Relaxed structures: Pb(111) on HfGeO4(001) (scheelite structure)

The metal film is strained to fit the substrate, and the learned potential PET-MAD placed it. DFT then relaxed the substrate's upper half and the film's two nearest planes, with the rest of the film rigid.

The strained film alone (48 Pb atoms), relaxed in r2SCAN+rVV10:
48
Lattice="4.8457 4.8457 0 -9.6913 14.537 0 0 0 32.6157" pbc="T T F"
Pb -1.701 11.368 18.149
Pb 0.713 1.687 18.169
Pb 3.144 4.113 18.17
Pb -0.086 4.911 18.17
Pb -3.32 5.725 18.165
Pb 2.337 7.341 18.163
Pb -0.892 8.145 18.177
Pb -4.122 8.951 18.161
Pb -4.93 12.183 18.192
Pb -8.162 12.993 18.174
Pb -2.509 14.601 18.21
Pb -5.748 15.415 18.191
Pb 1.263 3.52 20.981
Pb -1.968 4.325 20.984
Pb 3.684 5.941 20.982
Pb 0.455 6.748 20.98
Pb -2.774 7.554 20.976
Pb -0.352 9.978 20.974
Pb -3.582 10.781 20.979
Pb -6.815 11.593 20.995
Pb -1.161 13.207 20.97
Pb -4.393 14.016 21.003
Pb -7.625 14.827 20.977
Pb -5.201 17.249 20.976
Pb -0.443 2.79 24.057
Pb 1.979 5.213 24.057
Pb -1.251 6.021 24.057
Pb -4.482 6.828 24.057
Pb 1.172 8.443 24.057
Pb -2.059 9.251 24.057
Pb -5.289 10.059 24.057
Pb -2.866 12.481 24.057
Pb -6.097 13.289 24.057
Pb -9.327 14.097 24.057
Pb -3.674 15.712 24.057
Pb -6.904 16.519 24.057
Pb 0.902 1.444 26.918
Pb 3.325 3.867 26.918
Pb 0.095 4.675 26.918
Pb -3.136 5.482 26.918
Pb 2.518 7.097 26.918
Pb -0.713 7.905 26.918
Pb -3.943 8.713 26.918
Pb -1.52 11.135 26.918
Pb -4.751 11.943 26.918
Pb -7.981 12.751 26.918
Pb -2.328 14.366 26.918
Pb -5.558 15.173 26.918

The substrate's slab alone (20 Ge, 20 Hf and 80 O atoms), relaxed in r2SCAN+rVV10:
120
Lattice="4.8457 4.8457 0 -9.6913 14.537 0 0 0 32.6157" pbc="T T F"
O 1.046 1.183 5.5
O -1.046 3.662 5.5
O -3.8 6.029 5.5
O 1.046 6.029 5.5
O -1.046 8.507 5.5
O -3.8 10.874 5.5
O -5.892 13.353 5.5
O -1.046 13.353 5.5
O -3.8 15.72 5.5
O -5.892 18.198 5.5
Ge 0 2.422 6.219
Ge -4.846 7.268 6.219
Ge 0 7.268 6.219
Ge -4.846 12.114 6.219
Ge -4.846 16.959 6.219
Hf -2.423 4.845 6.467
Hf 2.423 4.845 6.467
Hf -2.423 9.691 6.467
Hf -7.269 14.537 6.467
Hf -2.423 14.537 6.467
O 1.24 3.304 7.172
O -1.24 6.387 7.173
O 3.605 6.387 7.173
O -3.605 8.149 7.172
O 1.24 8.149 7.172
O -6.086 11.232 7.173
O -1.24 11.232 7.173
O -8.451 12.995 7.172
O -3.605 12.995 7.172
O -6.086 16.078 7.173
O -1.325 4.006 8.188
O 3.52 4.006 8.188
O -3.52 5.685 8.188
O 1.326 5.685 8.188
O -1.325 8.852 8.188
O -3.52 10.53 8.188
O -6.171 13.697 8.188
O -1.325 13.697 8.188
O -8.366 15.376 8.188
O -3.52 15.376 8.188
Ge 0 0 9.004
Hf 2.423 2.423 9.004
Ge 0 4.846 9.004
Hf -2.423 7.268 9.004
Hf 2.423 7.268 9.004
Ge -4.846 9.691 9.004
Ge 0 9.691 9.004
Hf -7.269 12.114 9.004
Hf -2.423 12.114 9.004
Ge -4.846 14.537 9.004
O -0.836 1.3 9.866
O 0.836 3.546 9.866
O -0.836 6.145 9.866
O -4.01 8.392 9.866
O 0.836 8.392 9.866
O -5.681 10.991 9.866
O -0.836 10.991 9.866
O -4.01 13.237 9.866
O -5.681 15.837 9.866
O -4.01 18.083 9.866
O -1.587 3.531 10.798
O 3.258 3.531 10.798
O -3.259 6.16 10.798
O 1.587 6.16 10.798
O -1.587 8.377 10.798
O -3.259 11.005 10.798
O -6.433 13.223 10.798
O -1.587 13.223 10.798
O -8.105 15.851 10.798
O -3.259 15.851 10.798
Hf -0.001 2.422 11.646
Ge -2.423 4.845 11.643
Ge 2.422 4.845 11.643
Hf 0 7.268 11.646
Ge -2.423 9.691 11.643
Hf -4.846 12.114 11.646
Hf -0.001 12.114 11.646
Ge -7.269 14.536 11.643
Ge -2.423 14.536 11.643
Hf -4.846 16.959 11.646
O 1.095 4.007 12.457
O -1.096 5.684 12.457
O 3.75 5.683 12.457
O -3.751 8.853 12.457
O 1.095 8.853 12.457
O -5.941 10.529 12.457
O -1.096 10.529 12.457
O -8.597 13.698 12.457
O -3.751 13.698 12.457
O -5.941 15.375 12.457
O 1.182 1.541 13.481
O -1.183 3.304 13.481
O -3.664 6.387 13.481
O 1.182 6.387 13.481
O -1.183 8.149 13.481
O -3.664 11.232 13.481
O -6.029 12.995 13.481
O -1.183 12.995 13.481
O -3.664 16.078 13.481
O -6.029 17.841 13.481
Hf -0.001 4.845 14.184
Hf 4.845 4.845 14.184
Hf -4.846 9.691 14.184
Hf -0.001 9.691 14.184
Hf -4.846 14.537 14.184
Ge 2.422 2.422 14.433
Ge -2.423 7.268 14.433
Ge 2.422 7.268 14.433
Ge -7.269 12.114 14.433
Ge -2.423 12.114 14.433
O 1.376 3.663 15.15
O -1.377 6.028 15.15
O 3.468 6.028 15.15
O -3.47 8.508 15.15
O 1.376 8.508 15.15
O -6.223 10.873 15.15
O -1.377 10.873 15.15
O -8.315 13.354 15.15
O -3.47 13.354 15.15
O -6.223 15.719 15.15

The strained film alone (48 Pb atoms), relaxed in r2SCAN+rVV10:
48
Lattice="4.8457 4.8457 0 -9.6913 14.537 0 0 0 32.6157" pbc="T T F"
Pb 0.683 1.702 17.169
Pb 3.106 4.124 17.169
Pb -0.124 4.932 17.169
Pb -3.355 5.74 17.169
Pb 2.299 7.355 17.169
Pb -0.932 8.162 17.169
Pb -4.162 8.97 17.169
Pb -1.739 11.393 17.169
Pb -4.97 12.2 17.169
Pb -8.2 13.008 17.169
Pb -2.547 14.623 17.169
Pb -5.777 15.431 17.169
Pb 1.227 3.554 20.001
Pb -2.004 4.362 20
Pb 3.65 5.977 20
Pb 0.419 6.785 20
Pb -2.811 7.592 20.001
Pb -0.388 10.015 20
Pb -3.619 10.823 20
Pb -6.849 11.63 20
Pb -1.196 13.245 20
Pb -4.426 14.053 20
Pb -7.657 14.861 20
Pb -5.234 17.283 20.001
Pb -0.6 2.966 23.103
Pb 1.823 5.389 23.103
Pb -1.407 6.197 23.103
Pb -4.638 7.005 23.103
Pb 1.016 8.62 23.103
Pb -2.215 9.427 23.103
Pb -5.445 10.235 23.103
Pb -3.023 12.658 23.103
Pb -6.253 13.465 23.103
Pb -9.483 14.273 23.103
Pb -3.83 15.888 23.103
Pb -7.061 16.696 23.103
Pb 0.746 1.62 25.963
Pb 3.169 4.043 25.963
Pb -0.061 4.851 25.963
Pb -3.292 5.659 25.963
Pb 2.362 7.274 25.963
Pb -0.869 8.081 25.963
Pb -4.099 8.889 25.963
Pb -1.677 11.312 25.963
Pb -4.907 12.119 25.963
Pb -8.137 12.927 25.963
Pb -2.484 14.542 25.963
Pb -5.715 15.35 25.963
